Relaxed surfaces of Bi2Al8O15 (C2/c)

Miller indices refer to the conventional cell with roughly a = 40.7 Å, b = 4.8 Å, c = 5.2 Å, beta = 93.2°. A slab's termination, or an adsorbate's site, needn't be the most stable one. Unless it was free, the lattice is the bulk crystal's, which may come from another functional.

A (51-2) slab (80 Al, 20 Bi and 150 O atoms), relaxed in r2SCAN with the first 88 atoms held:
250
Lattice="10.9099 0 0 -0.1728 20.6251 0 0 0 25.4805" pbc="T T F"
O 5.712 7.972 10.749
O 2.049 6.852 10.822
O 3.194 9.347 10.828
O 3.325 18.619 10.872
Al 3.881 7.626 10.955
Al 9.661 9.782 11.063
Al 7.567 14.768 11.092
O 0.627 20.144 11.098
O 10.348 8.074 11.179
O 0.584 10.533 11.194
Al 2.435 16.925 11.201
O 7.833 9.448 11.256
O 5.566 10.591 11.443
O 9.228 11.657 11.385
O 6.707 13.054 11.448
Al 9.531 6.358 11.543
Bi 6.147 0.485 11.588
O 7.713 2.085 11.595
Al 7.397 11.334 11.575
O 2.122 2.102 11.667
Bi 3.689 3.702 11.674
Al 2.266 13.478 11.687
Al 0.132 18.454 11.719
O 2.956 11.758 11.814
O 4.097 14.221 11.82
O 0.435 13.155 11.877
O 1.83 15.364 12.006
Al 7.228 7.887 12.061
O 9.079 14.279 12.068
O 10.225 16.738 12.083
O 9.036 4.668 12.164
Al 2.096 10.044 12.17
Al 0.002 15.03 12.2
Al 5.782 17.186 12.307
O 6.338 6.193 12.391
O 6.469 15.465 12.434
O 7.614 17.96 12.44
O 3.951 16.84 12.513
Bi 7.166 3.947 12.713
Al 1.901 6.628 12.685
Al 10.739 11.596 12.684
O 1.685 18.019 12.689
O 5.35 19.044 12.672
O 3.083 20.516 12.672
Bi 9.354 0.763 12.768
O 2.354 4.82 12.808
O 0.088 6.292 12.808
O 3.752 7.317 12.791
Al 5.608 13.74 12.796
Al 3.536 18.708 12.795
O 8.733 7.375 13.04
O 1.486 8.496 12.968
O 9.878 9.87 13.046
O 10.01 19.142 13.09
Al 10.565 8.15 13.173
O 7.484 0.043 13.316
Al 5.436 10.306 13.281
Al 3.341 15.292 13.31
O 6.122 8.597 13.397
O 7.269 11.056 13.412
Al 9.119 17.448 13.419
O 3.608 9.971 13.475
O 5.003 12.181 13.603
O 1.341 11.115 13.661
O 2.482 13.577 13.667
Bi 1.921 1.008 13.806
O 3.488 2.608 13.814
Al 5.306 6.882 13.761
Al 3.171 11.857 13.794
O 8.807 2.625 13.885
Bi 10.374 4.225 13.893
Al 8.951 14.002 13.905
Al 6.816 18.977 13.937
O 9.64 12.282 14.032
O 10.781 14.744 14.038
O 7.119 13.678 14.096
O 8.514 15.888 14.224
Al 3.003 8.411 14.28
O 4.853 14.803 14.286
O 6 17.262 14.301
O 4.811 5.191 14.382
Al 8.781 10.567 14.389
Al 6.686 15.553 14.418
Al 1.557 17.709 14.526
O 2.113 6.717 14.609
O 2.244 15.989 14.652
O 10.636 17.363 14.731
O 3.389 18.483 14.659
Bi 0.143 2.131 7.059
O 0.291 10.58 7.267
O 8.819 11.882 7.394
Al 10.669 12.307 7.434
O 10.057 14.037 7.418
O 7.623 15.473 7.439
O 1.481 13.12 7.473
O 9.279 1.427 7.62
O 6.282 3.285 7.655
O 6.525 13.345 7.742
Al 8.312 13.72 7.76
O 3.735 5.108 7.886
O 1.523 15.896 7.9
O 5.049 16.683 7.9
Bi 4.28 2.936 7.959
Al 10.677 9.082 7.96
O 3.976 14.434 8.018
Al 5.874 15.085 7.962
O 8.627 5.445 8.137
O 9.812 7.567 8.057
Al 3.289 16.177 8.061
O 0.533 19.318 8.093
O 10.859 3.909 8.155
Bi 6.703 20.113 8.206
Al 8.407 16.734 8.289
O 2.86 17.925 8.261
Al 10.399 5.635 8.358
O 1.136 6.371 8.394
Al 4.74 6.432 8.397
O 10.131 16.927 8.386
Al 1.069 17.634 8.404
O 7.463 8.968 8.51
Al 8.265 10.604 8.455
Al 2.944 12.897 8.471
Al 0.615 14.484 8.452
O 7.696 18.317 8.525
O 6.394 6.495 8.61
Al 8.063 7.192 8.668
O 3.526 7.65 8.65
O 1.025 1.553 8.942
O 4.889 19.635 8.889
Bi 7.873 3.55 8.965
Al 3.083 9.338 8.966
O 4.758 9.989 9.045
O 2.526 11.122 9.033
O 1.183 8.937 9.059
Al 2.563 5.765 9.222
O 9.775 9.999 9.26
O -0.083 12.404 9.282
Bi 10.135 20.252 9.313
Al 0.764 10.864 9.425
Al 4.457 17.926 9.401
Al 6.399 12.945 9.504
O 7.116 11.253 9.622
O 4.582 12.611 9.629
O 8.311 13.661 9.627
O 4.517 2.21 9.845
O 5.973 14.77 9.793
O 2.306 4.159 9.947
Al 0.592 7.352 9.937
Al 6.269 9.515 9.886
O 2.374 13.792 9.91
O 3.539 16.206 9.944
Al 4.166 14.512 10.046
O 10.485 5.786 10.148
O 10.696 14.913 10.136
O 4.366 5.956 10.23
O 8.258 16.331 10.153
Al 10.098 16.653 10.185
Bi 0.567 3.117 10.346
O 0.924 17.425 10.274
O 7.323 20.094 10.321
Bi 2.781 0.044 10.437
O 6.665 4.394 10.538
Al 6.252 6.127 10.519
O 8.015 6.869 10.537
Al 4.11 11.096 10.469
O 5.904 17.613 10.537
Al 7.644 18.154 10.546
O 9.524 18.49 10.53
Al 9.85 13.229 10.563
O 9.856 0.316 14.942
Al 8.704 7.182 14.934
O 10.444 7.722 14.943
Al 6.498 12.106 14.917
O 8.333 18.466 14.944
Bi 2.83 4.666 15.043
O 6.824 6.846 14.95
Al 1.327 14.239 15.012
Al 10.095 19.209 14.962
Bi 5.044 1.593 15.135
O 9.025 5.242 15.159
O 4.514 7.91 15.206
Al 6.25 8.683 15.295
O 8.09 9.004 15.328
O 5.652 10.422 15.345
O 1.071 19.379 15.25
O 5.862 19.549 15.332
Al 1.272 10.824 15.435
O 3.304 0.552 15.534
O 1.899 9.13 15.537
Al 4.845 17.984 15.543
O 1.093 2.501 15.635
O 3.064 11.543 15.57
Al 10.078 15.821 15.594
O 10.375 10.565 15.688
O 8.036 11.674 15.854
O 0.855 12.724 15.851
O 9.231 14.083 15.858
Al 9.948 12.391 15.976
Al 0.981 7.41 16.08
Al 4.674 14.472 16.056
Bi 6.213 5.084 16.168
O 5.52 12.931 16.198
O 6.573 15.337 16.221
Al 2.874 19.571 16.258
O 2.912 14.213 16.447
O 0.68 15.346 16.436
O 4.255 16.398 16.421
Bi 8.647 1.161 16.515
O 4.586 3.157 16.539
Al 2.355 15.997 16.514
O 0.548 5.701 16.591
O 1.912 17.686 16.83
Al 8.285 18.144 16.813
O 9.954 18.84 16.871
O 8.652 7.018 16.955
Al 4.823 10.851 17.029
Al 2.493 12.438 17.01
Al 8.082 14.732 17.025
O 8.884 16.367 16.971
Al 4.369 7.701 17.076
O 6.216 8.408 17.095
Al 0.697 18.903 17.083
O 4.302 18.964 17.087
Al 5.949 19.7 17.123
O 2.578 7.411 17.22
Al 7.94 8.601 17.191
O 5.662 0.801 17.325
Bi 9.644 5.222 17.274
O 7.72 19.89 17.343
O 4.905 6.018 17.388
Al 2.149 9.159 17.419
O 6.536 17.768 17.424
Bi 1.33 1.775 17.522
Al 10.473 10.25 17.519
O 1.462 10.901 17.463
Al 5.67 16.254 17.521
O 0.389 8.652 17.581
O 3.915 9.439 17.58
O 1.702 20.228 17.594
Al 8.035 11.615 17.72
O 9.823 11.991 17.738
O 10.239 1.425 17.826
O 7.241 3.283 17.861
O 8.724 9.863 18.041
O 3.956 12.215 18.007
Al 5.679 13.028 18.047
O 6.29 11.298 18.062
O 7.529 13.454 18.086
O 5.147 14.755 18.214
Bi 5.467 2.579 18.422
